Relaxed structures: Pm-3m YZn(110) on F-43m BN(110)

1 cell of YZn(110) on 2 of BN(110), with [001] along [001]; the film is strained by +1.6% and +1.6% in the plane and −1.1% along its normal. The learned potential PET-MAD placed the film on the substrate, for up to three pairs of terminations. DFT then relaxed up to 6 Å on each side of the interface, with the rest of the substrate held and the rest of the film rigid, and the same atoms of each slab alone.

The slab of F-43m BN(110) alone (22 B and 22 N atoms), relaxed in r2SCAN+rVV10:
44
Lattice="0 3.6106 0 -5.1061 0 0 0 0 25.92" pbc="T T F"
N -3.83 2.765 6.591
N -1.277 2.765 6.591
B -2.554 3.421 6.811
B 0 3.421 6.811
N -2.553 0.923 7.832
N 0 0.923 7.832
B -3.83 1.801 7.814
B -1.277 1.801 7.814
N -3.83 2.706 9.139
N -1.277 2.706 9.139
B -2.553 3.607 9.155
B 0 3.607 9.155
N -2.553 0.903 10.408
N 0 0.903 10.408
B -3.83 1.805 10.408
B -1.276 1.805 10.408
B -2.553 0 11.684
B 0 0 11.684
N -3.83 2.708 11.684
N -1.276 2.708 11.684
N -2.553 0.903 12.961
N 0 0.903 12.961
B -3.83 1.805 12.961
B -1.276 1.805 12.961
B -2.553 0 14.237
B 0 0 14.237
N -3.83 2.708 14.237
N -1.276 2.708 14.237
N -2.553 0.903 15.514
N 0 0.903 15.514
B -3.83 1.805 15.514
B -1.276 1.805 15.514
N -3.83 2.703 16.784
N -1.276 2.703 16.784
B -2.553 3.602 16.773
B 0 3.602 16.773
N -2.553 0.918 18.093
N 0 0.918 18.093
B -3.83 1.794 18.118
B -1.277 1.794 18.118
B -2.553 3.424 19.123
B 0 3.424 19.123
N -3.83 2.762 19.335
N -1.276 2.761 19.335

The strained slab of Pm-3m YZn(110) alone (5 Y and 5 Zn atoms), relaxed in r2SCAN+rVV10:
10
Lattice="0 3.6106 0 -5.1061 0 0 0 0 23.04" pbc="T T F"
Zn -0.007 0.434 6.639
Y -2.559 2.242 6.601
Zn -2.557 0.435 9.012
Y -0.007 2.233 9.063
Zn -0.009 0.434 11.523
Y -2.563 2.239 11.523
Zn -2.56 0.434 14.028
Y -0.009 2.241 13.987
Zn -0.011 0.432 16.406
Y -2.561 2.236 16.439
